Relaxed structures: P63/mmc Tm(10-11) on Fm-3m CaF2(111)

4 cells of Tm(10-11) on 7 of CaF2(111), with [11-2-3] along [1-21]; the film is strained by +2.8% and −2.7% in the plane and −0.1% along its normal. The learned potential PET-MAD placed the film on the substrate, for up to three pairs of terminations. DFT then relaxed up to 6 Å on each side of the interface, with the rest of the substrate held and the rest of the film rigid, and the same atoms of each slab alone.

The strained slab of P63/mmc Tm(10-11) alone (Tm40), relaxed in r2SCAN+rVV10:
40
Lattice="0 6.6465 0 -13.4308 -3.3233 0 0 0 25.6" pbc="T T F"
Tm -6.551 -1.273 7.394
Tm -9.909 -0.441 7.39
Tm -13.266 0.388 7.393
Tm -3.193 4.543 7.391
Tm -12.303 -2.849 7.718
Tm -2.23 1.306 7.719
Tm -5.588 2.137 7.718
Tm -8.945 2.968 7.719
Tm -4.432 -0.138 9.885
Tm -7.789 0.692 9.885
Tm -11.147 1.523 9.885
Tm -1.074 5.677 9.885
Tm -10.252 -1.823 10.334
Tm -0.18 2.329 10.336
Tm -3.537 3.161 10.335
Tm -6.895 3.991 10.336
Tm -2.366 0.897 12.593
Tm -5.723 1.728 12.593
Tm -9.081 2.559 12.593
Tm -12.439 3.389 12.593
Tm -8.171 -0.738 13.016
Tm -11.528 0.093 13.016
Tm -1.455 4.247 13.016
Tm -4.813 5.078 13.016
Tm -10.359 -2.167 15.435
Tm -0.286 1.987 15.435
Tm -3.643 2.818 15.435
Tm -7.001 3.649 15.435
Tm -2.727 -0.508 15.875
Tm -6.085 0.323 15.875
Tm -9.443 1.154 15.875
Tm -12.8 1.985 15.875
Tm -8.294 -1.116 18.131
Tm -11.652 -0.285 18.131
Tm -1.579 3.869 18.131
Tm -4.936 4.7 18.131
Tm -0.633 0.526 18.514
Tm -3.991 1.357 18.514
Tm -7.349 2.188 18.514
Tm -10.706 3.018 18.514
